Relaxed point defects in Zn2SiO4 (R-3)

Each is one defect in a periodic cell, named by the atoms that it adds and removes. Nearby atoms may have rearranged, and its site needn't be the most stable one. Unless it was free, the lattice is the bulk crystal's, which may come from another functional.

In in place of one Si atom (InO48Si11Zn24, charge -1), loosely relaxed in r2SCAN:
84
Lattice="6.9719 -4.0252 6.1921 -6.9719 -4.0252 6.1921 0 -8.0504 -6.1921" pbc="T T T"
O 2.202 -9.349 -3.908
O 0.004 -5.556 -3.949
O -2.136 -9.223 -3.784
Zn -1.72 -10.45 -2.355
Zn -1.147 -5.405 -2.396
Zn 2.838 -8.409 -2.338
Zn 1.806 -5.776 -0.859
O -0.019 -5.215 -0.883
Zn 1.132 -10.658 -0.804
Zn -2.868 -7.784 -0.814
O -2.055 -9.596 -0.598
O 2.336 -9.087 -0.56
Zn -4.189 -12.349 0.733
Zn 5.779 -9.564 0.749
O -2.582 -6.749 0.725
O 2.293 -6.743 0.749
O -2.294 -11.905 0.784
O -0.002 -10.645 0.761
Si -1.628 -10.413 0.756
Si 2.852 -8.277 0.772
O 4.478 -8.137 0.773
In -1.166 -5.29 0.754
Zn -1.607 -2.082 0.773
O 4.586 -11.095 0.948
O -4.933 -10.546 0.916
O -2.43 -3.756 0.995
O 0.304 -2.614 0.955
O -2.007 -9.589 2.104
O 2.328 -8.995 2.137
O 2.498 -12.023 2.339
Si 4.111 -11.793 2.342
Zn 1.188 -10.583 2.295
Si -5.343 -9.769 2.287
Zn -2.796 -7.788 2.279
O 2.21 -3.902 2.348
Si 1.22 -2.611 2.305
O -4.71 -8.277 2.376
O -0.177 -5.858 2.383
Zn 1.707 -5.789 2.36
O -0.294 -13.552 2.546
O 4.892 -5.549 2.502
O -4.698 -5.061 2.544
O -4.853 -10.631 3.588
O 0.268 -2.561 3.638
O 4.551 -10.927 3.655
Zn -1.626 -10.347 3.839
Si -1.256 -13.53 3.862
O -2.2 -12.205 3.883
Zn 2.811 -8.289 3.901
O 4.695 -7.825 3.899
Si 5.376 -6.343 3.852
Zn -1.214 -5.547 3.913
Si -4.182 -4.29 3.883
O 0.306 -10.557 4.023
O -2.556 -4.143 3.953
O -2.342 -7.138 4.059
O 2.099 -6.486 4.145
O -0.356 -13.656 5.207
O 5.065 -5.445 5.174
O -4.733 -5.042 5.224
O 2.143 -11.966 5.333
Zn 1.587 -13.809 5.392
Si 1.21 -10.636 5.376
O -2.198 -9.385 5.422
O 2.165 -9.312 5.405
Si -2.795 -7.858 5.43
Zn -5.832 -6.735 5.362
O -0.023 -5.391 5.431
Zn 4.128 -3.747 5.381
O -4.401 -8.014 5.51
Si 1.584 -5.676 5.452
O 2.264 -4.188 5.475
O 0.274 -10.648 6.723
O -2.25 -7.056 6.751
O 1.908 -6.528 6.797
Zn -1.665 -10.403 6.973
Zn 2.751 -8.335 6.977
Zn -1.15 -5.431 6.985
Zn 1.196 -10.695 8.454
Zn -2.832 -7.767 8.47
Zn 1.667 -5.733 8.532
O 0.014 -10.608 9.984
O -2.3 -6.74 10.024
O 2.228 -6.771 10.062

In in place of one Si atom (InO48Si11Zn24, charge +1, atomic moments summing to 1.8 μB), loosely relaxed in r2SCAN:
84
Lattice="6.9719 -4.0252 6.1921 -6.9719 -4.0252 6.1921 0 -8.0504 -6.1921" pbc="T T T"
O 0.019 -5.545 -3.951
O 2.171 -9.375 -3.938
O -2.159 -9.225 -3.759
Zn 2.834 -8.431 -2.356
Zn -1.14 -5.417 -2.431
Zn -1.692 -10.401 -2.297
Zn 1.851 -5.796 -0.871
O -0.037 -5.48 -0.894
Zn 1.14 -10.637 -0.793
Zn -2.833 -7.753 -0.789
O -2.057 -9.564 -0.571
O 2.356 -9.083 -0.558
O -2.283 -11.903 0.724
Zn 5.789 -9.571 0.734
In -1.074 -5.167 0.739
Zn -4.176 -12.328 0.754
O 0.004 -10.626 0.768
Si -1.619 -10.409 0.766
Si 2.869 -8.283 0.778
O 4.494 -8.141 0.808
O -2.434 -6.762 0.8
O 2.309 -6.741 0.758
Zn -1.596 -2.011 0.814
O -4.927 -10.537 0.903
O -2.478 -3.731 0.891
O 4.595 -11.096 0.965
O 0.263 -2.734 0.96
O -2.016 -9.609 2.125
O 2.333 -8.982 2.149
O 2.488 -11.999 2.35
Zn 1.178 -10.557 2.307
Si -5.328 -9.774 2.281
Zn -2.826 -7.842 2.317
O 2.208 -3.94 2.341
Si 1.212 -2.65 2.31
Si 4.099 -11.781 2.357
O -4.71 -8.266 2.367
O -0.164 -5.789 2.39
Zn 1.752 -5.823 2.367
O -0.305 -13.565 2.54
O 4.89 -5.586 2.548
O -4.704 -5.063 2.525
O -4.819 -10.63 3.572
O 0.266 -2.589 3.642
O 4.544 -10.921 3.675
Si -4.165 -4.262 3.842
O -2.519 -4.128 3.763
Si -1.256 -13.537 3.863
O -2.205 -12.216 3.872
Zn -1.618 -10.371 3.868
Zn 2.825 -8.306 3.905
Si 5.39 -6.349 3.907
Zn -1.221 -5.57 3.94
O 4.717 -7.845 4.017
O 0.324 -10.554 4.054
O -2.345 -7.135 4.066
O 2.079 -6.51 4.147
O -0.336 -13.643 5.201
O 5.071 -5.437 5.217
O -4.638 -5.016 5.206
Zn 1.603 -13.792 5.379
O 2.194 -11.943 5.397
Si 1.222 -10.629 5.407
O -2.224 -9.393 5.434
O 2.216 -9.325 5.436
Si -2.809 -7.865 5.441
Zn -5.762 -6.633 5.395
Si 1.577 -5.667 5.443
O -0.04 -5.415 5.427
O 2.252 -4.184 5.449
Zn 4.116 -3.731 5.395
O -4.425 -8.013 5.487
O 0.281 -10.627 6.747
O -2.279 -7.061 6.763
O 1.911 -6.493 6.804
Zn -1.666 -10.4 6.989
Zn 2.648 -8.289 6.992
Zn -1.163 -5.444 6.996
Zn 1.158 -10.702 8.488
Zn -2.818 -7.788 8.49
Zn 1.645 -5.687 8.54
O -2.302 -6.748 10.033
O 2.259 -6.748 10.045
O 0.028 -10.637 10.053

In in place of one Si atom (InO48Si11Zn24, charge +3), loosely relaxed in r2SCAN:
84
Lattice="6.9719 -4.0252 6.1921 -6.9719 -4.0252 6.1921 0 -8.0504 -6.1921" pbc="T T T"
O 2.342 -9.377 -3.91
O -2.175 -9.308 -3.787
O -0.041 -5.525 -3.819
Zn -1.571 -10.359 -2.31
Zn 2.871 -8.437 -2.293
Zn 1.194 -10.611 -0.781
Zn 1.916 -5.807 -0.81
Zn -2.785 -7.827 -0.736
O -2.06 -9.667 -0.571
O 2.425 -9.102 -0.497
O 0.039 -5.209 -0.127
O -2.237 -12.023 0.606
Zn -4.146 -12.34 0.734
Si -1.578 -10.53 0.744
O 0.049 -10.653 0.778
Zn 5.839 -9.614 0.762
Si 2.94 -8.295 0.83
O 2.387 -6.751 0.788
Zn -1.565 -2.074 0.761
O 4.565 -8.166 0.887
O -2.248 -7.038 0.926
O 0.347 -2.461 0.941
O 4.644 -11.122 1.003
O -5.034 -10.624 0.975
O -0.111 -5.495 1.198
In -2.288 -5.14 1.428
O -2.045 -9.849 2.145
O 2.383 -8.962 2.208
Zn 1.234 -10.526 2.3
Zn 1.695 -5.768 2.274
O 2.187 -3.919 2.268
Si 1.271 -2.557 2.287
O 2.539 -11.976 2.375
Si 4.156 -11.832 2.376
Si -5.406 -9.848 2.358
O -4.718 -8.366 2.417
Zn -2.826 -8.128 2.37
O -4.598 -5.083 2.378
O 4.994 -5.526 2.513
O -0.282 -13.548 2.612
O -2.482 -4.145 3.464
O 0.347 -2.514 3.633
O 4.654 -11.031 3.731
O -4.969 -10.698 3.681
Zn 5.59 -9.36 3.69
Si -4.161 -4.245 3.739
Si -1.242 -13.575 3.922
Zn -1.52 -10.459 3.905
Zn 2.777 -8.174 3.941
Si 5.47 -6.285 3.879
O -2.18 -12.25 3.985
O 4.69 -7.739 3.979
O -2.278 -7.235 4.044
O 0.398 -10.579 4.052
O 1.745 -6.487 4.063
Zn -1.608 -5.546 4.437
O -4.474 -5.047 5.107
O -0.303 -13.715 5.242
O 5.221 -5.361 5.178
O -0.124 -5.027 5.342
Zn 1.633 -13.836 5.424
O 2.24 -11.991 5.434
Si 1.295 -10.661 5.399
O -2.245 -9.477 5.422
O 2.307 -9.362 5.422
Si -2.784 -7.945 5.442
Zn -5.726 -6.594 5.398
Si 1.429 -5.53 5.353
O 2.311 -4.182 5.377
Zn 4.177 -3.739 5.426
O -4.405 -8.013 5.454
O 0.343 -10.598 6.732
O 4.145 -7.533 6.717
O -2.205 -7.098 6.716
Zn 2.217 -8.075 6.836
O 1.486 -6.364 6.759
Zn -1.61 -10.428 6.991
Zn -1.059 -5.511 7.077
Zn 1.205 -10.782 8.456
Zn -2.818 -7.777 8.485
Zn 1.653 -5.605 8.566
O 0.092 -10.689 10.028
O -2.298 -6.767 10.035
O 2.254 -6.762 10.01

In in place of one Si atom (InO48Si11Zn24, atomic moments summing to 0.9 μB), loosely relaxed in r2SCAN:
84
Lattice="6.9719 -4.0252 6.1921 -6.9719 -4.0252 6.1921 0 -8.0504 -6.1921" pbc="T T T"
O 0.004 -5.558 -3.953
O 2.177 -9.37 -3.931
O -2.156 -9.228 -3.77
Zn 2.835 -8.426 -2.356
Zn -1.15 -5.411 -2.417
Zn -1.715 -10.421 -2.316
Zn 1.818 -5.789 -0.879
O -0.027 -5.293 -0.895
Zn 1.132 -10.656 -0.801
Zn -2.858 -7.761 -0.796
O -2.063 -9.573 -0.583
O 2.346 -9.097 -0.568
Zn -4.187 -12.343 0.738
O -2.291 -11.904 0.739
Zn 5.779 -9.575 0.738
O 2.285 -6.753 0.739
In -1.123 -5.225 0.749
O -0.005 -10.636 0.761
Si -1.63 -10.409 0.76
Si 2.856 -8.287 0.765
O 4.48 -8.144 0.783
O -2.513 -6.735 0.762
Zn -1.603 -2.03 0.791
O -4.933 -10.546 0.906
O -2.458 -3.734 0.896
O 4.586 -11.106 0.952
O 0.27 -2.692 0.958
O -2.019 -9.596 2.113
O 2.329 -8.995 2.135
O 2.485 -12.02 2.337
Si 4.096 -11.79 2.348
Zn 1.179 -10.574 2.297
Si -5.344 -9.776 2.28
Zn -2.821 -7.809 2.289
O 2.197 -3.932 2.347
Si 1.208 -2.639 2.306
O -4.718 -8.277 2.372
O -0.186 -5.851 2.384
Zn 1.722 -5.82 2.35
O -0.302 -13.566 2.539
O 4.876 -5.569 2.521
O -4.705 -5.065 2.524
O -4.845 -10.64 3.573
O 0.259 -2.58 3.639
O 4.536 -10.922 3.663
O -2.536 -4.141 3.825
Si -1.261 -13.537 3.857
O -2.204 -12.211 3.867
Zn -1.625 -10.358 3.851
Zn 2.82 -8.305 3.894
Si 5.377 -6.343 3.875
Zn -1.225 -5.573 3.934
Si -4.176 -4.284 3.854
O 0.313 -10.551 4.034
O 4.7 -7.832 3.952
O -2.356 -7.141 4.062
O 2.069 -6.511 4.135
O -0.352 -13.658 5.198
O 5.06 -5.439 5.192
O -4.682 -5.04 5.207
Zn 1.59 -13.804 5.382
O 2.161 -11.959 5.365
Si 1.21 -10.637 5.389
O -2.217 -9.394 5.425
O 2.191 -9.326 5.415
Si -2.808 -7.867 5.435
Zn -5.804 -6.7 5.37
Si 1.573 -5.683 5.442
O -0.04 -5.408 5.424
Zn 4.11 -3.737 5.38
O -4.417 -8.019 5.51
O 2.25 -4.199 5.456
O 0.271 -10.638 6.73
O -2.264 -7.065 6.755
O 1.902 -6.525 6.794
Zn -1.674 -10.405 6.979
Zn 2.706 -8.327 6.977
Zn -1.164 -5.443 6.991
Zn 1.172 -10.703 8.465
Zn -2.837 -7.78 8.475
Zn 1.653 -5.722 8.532
O 0.015 -10.609 10.011
O -2.314 -6.742 10.022
O 2.245 -6.766 10.053

In in place of one Si atom (InO48Si11Zn24, charge +2, atomic moments summing to 2.7 μB), loosely relaxed in r2SCAN:
84
Lattice="6.9719 -4.0252 6.1921 -6.9719 -4.0252 6.1921 0 -8.0504 -6.1921" pbc="T T T"
O 2.165 -9.383 -3.947
O 0.016 -5.558 -3.949
O -2.157 -9.215 -3.756
Zn 2.832 -8.447 -2.367
Zn -1.143 -5.416 -2.43
Zn -1.69 -10.395 -2.297
Zn 1.871 -5.798 -0.882
O -0.015 -5.444 -0.909
Zn 1.137 -10.641 -0.796
Zn -2.832 -7.75 -0.785
O -2.064 -9.561 -0.574
O 2.351 -9.085 -0.565
O -2.285 -11.903 0.721
Zn 5.786 -9.567 0.735
In -1.051 -5.152 0.743
Zn -4.178 -12.332 0.75
O 0.001 -10.625 0.766
Si -1.621 -10.406 0.762
Si 2.861 -8.291 0.773
O 4.488 -8.136 0.801
O -2.413 -6.754 0.801
O 2.308 -6.741 0.751
Zn -1.596 -2.005 0.82
O -4.929 -10.54 0.899
O -2.479 -3.729 0.926
O 4.586 -11.081 0.967
O 0.255 -2.754 0.958
O -2.021 -9.608 2.124
O 2.331 -8.983 2.149
Zn 1.172 -10.556 2.305
Si -5.328 -9.779 2.278
Zn -2.827 -7.839 2.313
O 2.211 -3.947 2.337
Si 1.208 -2.66 2.307
O 2.484 -11.996 2.352
Si 4.095 -11.775 2.359
O -4.71 -8.27 2.362
O -0.155 -5.787 2.398
Zn 1.758 -5.828 2.37
O -0.303 -13.556 2.541
O -4.702 -5.069 2.523
O 4.88 -5.598 2.551
O -4.821 -10.637 3.57
O 0.265 -2.601 3.64
O 4.538 -10.91 3.676
O -2.518 -4.126 3.749
Si -4.17 -4.265 3.839
Si -1.255 -13.534 3.863
O -2.208 -12.213 3.872
Zn -1.618 -10.369 3.865
Zn 2.824 -8.31 3.906
Si 5.388 -6.35 3.912
Zn -1.222 -5.569 3.944
O 4.719 -7.854 4.044
O 0.324 -10.553 4.054
O -2.35 -7.13 4.065
O 2.086 -6.513 4.149
O -0.335 -13.622 5.205
O 5.064 -5.44 5.223
O -4.637 -5.02 5.203
Zn 1.607 -13.79 5.375
O 2.195 -11.943 5.4
Si 1.221 -10.627 5.409
O -2.226 -9.393 5.431
O 2.22 -9.327 5.439
Si -2.807 -7.861 5.442
Zn -5.764 -6.632 5.395
Si 1.58 -5.669 5.446
O -0.036 -5.42 5.426
Zn 4.117 -3.73 5.396
O -4.425 -8.012 5.486
O 2.254 -4.185 5.452
O 0.28 -10.631 6.748
O -2.277 -7.06 6.765
O 1.915 -6.496 6.806
Zn -1.663 -10.395 6.987
Zn 2.646 -8.29 6.993
Zn -1.164 -5.444 6.996
Zn 1.156 -10.704 8.491
Zn -2.813 -7.792 8.493
Zn 1.645 -5.685 8.54
O 2.255 -6.752 10.044
O -2.297 -6.748 10.036
O 0.024 -10.642 10.055
